Relaxed point defects in MnN2Mg2 (P-3m1)

Each is one defect in a periodic cell, named by the atoms that it adds and removes. Nearby atoms may have rearranged, and its site needn't be the most stable one. Unless it was free, the lattice is the bulk crystal's, which may come from another functional.

One Mg vacancy (Mg31Mn16N32), relaxed in r2SCAN+rVV10:
79
Lattice="6.5766 -5.8741 -0.0784 -6.5766 -5.8741 -0.0784 -3.2883 -0.1619 -11.6099" pbc="T T T"
Mn -0.339 -4.622 -11.159
Mn -6.187 -4.069 -11.153
Mn -4.841 -6.67 -11.063
Mn -2.059 -6.743 -11.081
Mn -3.257 -4.174 -11.003
N -3.409 -8.139 -10.425
N -7.988 -4.821 -10.352
N 1.387 -4.865 -10.285
Mn -3.267 -10.204 -10.192
N 0.167 -7.875 -10.177
N -6.712 -7.617 -10.223
Mn 1.919 -6.758 -10.083
Mn -8.485 -6.683 -10.13
N -4.815 -5.024 -9.971
N -3.243 -2.268 -10.002
N -1.738 -5.126 -9.923
Mg -5.251 -8.779 -9.264
Mg -1.311 -8.974 -9.048
Mg -1.534 -3.263 -8.873
Mg -4.986 -3.269 -8.762
Mg -0.31 -6.121 -8.689
Mg -6.386 -5.936 -8.657
Mg -3.32 -5.718 -8.529
N -3.158 -9.807 -8.063
N 0.004 -9.867 -7.652
Mg 1.821 -4.999 -7.554
N 0.046 -4.027 -7.64
N 1.52 -6.937 -7.41
Mg -3.244 -1.852 -7.413
N -4.904 -6.855 -7.317
N -1.685 -6.87 -7.285
N -3.286 -3.925 -7.258
N -1.454 -1.043 -7.307
Mg -3.296 -8.03 -7.242
Mg -1.691 -10.806 -6.97
Mg 0.093 -2.22 -6.757
Mg -0.039 -8.039 -6.733
Mg -5.054 -4.871 -6.577
Mg -1.543 -4.89 -6.636
Mg -4.867 -6.983 -5.12
Mg -1.799 -6.995 -5.07
Mg 1.754 -6.892 -5.103
Mg -1.657 -1.142 -5.129
Mg -3.298 -3.828 -4.986
Mg -3.461 -9.879 -4.813
N -1.776 -10.935 -4.683
N 0.001 -7.833 -4.629
Mg -0.085 -9.795 -4.466
N -4.937 -5.031 -4.461
Mg 0.045 -4.166 -4.482
N -1.731 -5.055 -4.38
N 0.027 -2.121 -4.364
N -3.355 -7.971 -4.174
N -3.254 -2.008 -4.09
N 1.658 -5.139 -3.738
Mg 3.536 -6.056 -3.085
Mg -3.46 -5.871 -3.051
Mg 0 -6.653 -3.004
Mg -6.517 -6.047 -3.05
Mg -1.647 -2.693 -2.834
Mg 1.562 -2.65 -2.809
Mg -1.99 -8.752 -2.713
Mg 1.984 -8.817 -2.734
N -0.039 -9.861 -2.119
N 5.03 -6.752 -1.764
N -4.973 -6.805 -1.738
Mn 1.424 -5.024 -1.651
N -1.65 -7.025 -1.491
Mn -1.422 -4.998 -1.506
N -3.238 -4.103 -1.519
N -0.011 -3.609 -1.487
N 1.61 -7.106 -1.374
N 3.236 -3.935 -1.354
Mn 0.014 -8.422 -0.752
Mn 5.213 -4.92 -0.799
Mn -5.094 -5.064 -0.74
Mn -3.531 -7.72 -0.625
Mn -0.004 -1.718 -0.589
Mn 3.624 -7.364 -0.505
